Relaxed structures: CuGa2SiN4

Biaxial strain was applied to CuGa2SiN4 in the (0001) plane. Positive strain is tensile. Indices refer to the conventional cell of the ordered crystal (P-6m2). The atoms and the rest of the lattice relaxed, so that the only stress is the imposed one.

CuGa2SiN4 (P-6m2), +0.75% biaxial strain in the (0001) plane, relaxed in PBEsol (VASP):
{"group": "P-6m2", "cell": {"a": 3.213, "c": 9.301}, "sites": [["Cu", "1f", "2/3", "1/3", 0.5], ["Ga", "2h", "1/3", "2/3", 0.2737], ["N", "1a", 0, 0, 0], ["N", "1d", "1/3", "2/3", 0.5], ["N", "2i", "2/3", "1/3", 0.2097], ["Si", "1e", "2/3", "1/3", 0]]}

CuGa2SiN4 (P-6m2), +1.5% biaxial strain in the (0001) plane, relaxed in PBEsol (VASP):
{"group": "P-6m2", "cell": {"a": 3.237, "c": 9.251}, "sites": [["Cu", "1f", "2/3", "1/3", 0.5], ["Ga", "2h", "1/3", "2/3", 0.2736], ["N", "1a", 0, 0, 0], ["N", "1d", "1/3", "2/3", 0.5], ["N", "2i", "2/3", "1/3", 0.21], ["Si", "1e", "2/3", "1/3", 0]]}

CuGa2SiN4 (P-6m2), +2.25% biaxial strain in the (0001) plane, relaxed in PBEsol (VASP):
{"group": "P-6m2", "cell": {"a": 3.261, "c": 9.203}, "sites": [["Cu", "1f", "2/3", "1/3", 0.5], ["Ga", "2h", "1/3", "2/3", 0.2736], ["N", "1a", 0, 0, 0], ["N", "1d", "1/3", "2/3", 0.5], ["N", "2i", "2/3", "1/3", 0.2103], ["Si", "1e", "2/3", "1/3", 0]]}

CuGa2SiN4 (P-6m2), +2.25% biaxial strain in the (0001) plane, other dimensions held, relaxed in PBEsol (VASP):
{"group": "P-6m2", "cell": {"a": 3.261, "c": 9.351}, "sites": [["Cu", "1f", "2/3", "1/3", 0.5], ["Ga", "2h", "1/3", "2/3", 0.2732], ["N", "1a", 0, 0, 0], ["N", "1d", "1/3", "2/3", 0.5], ["N", "2i", "2/3", "1/3", 0.2096], ["Si", "1e", "2/3", "1/3", 0]]}
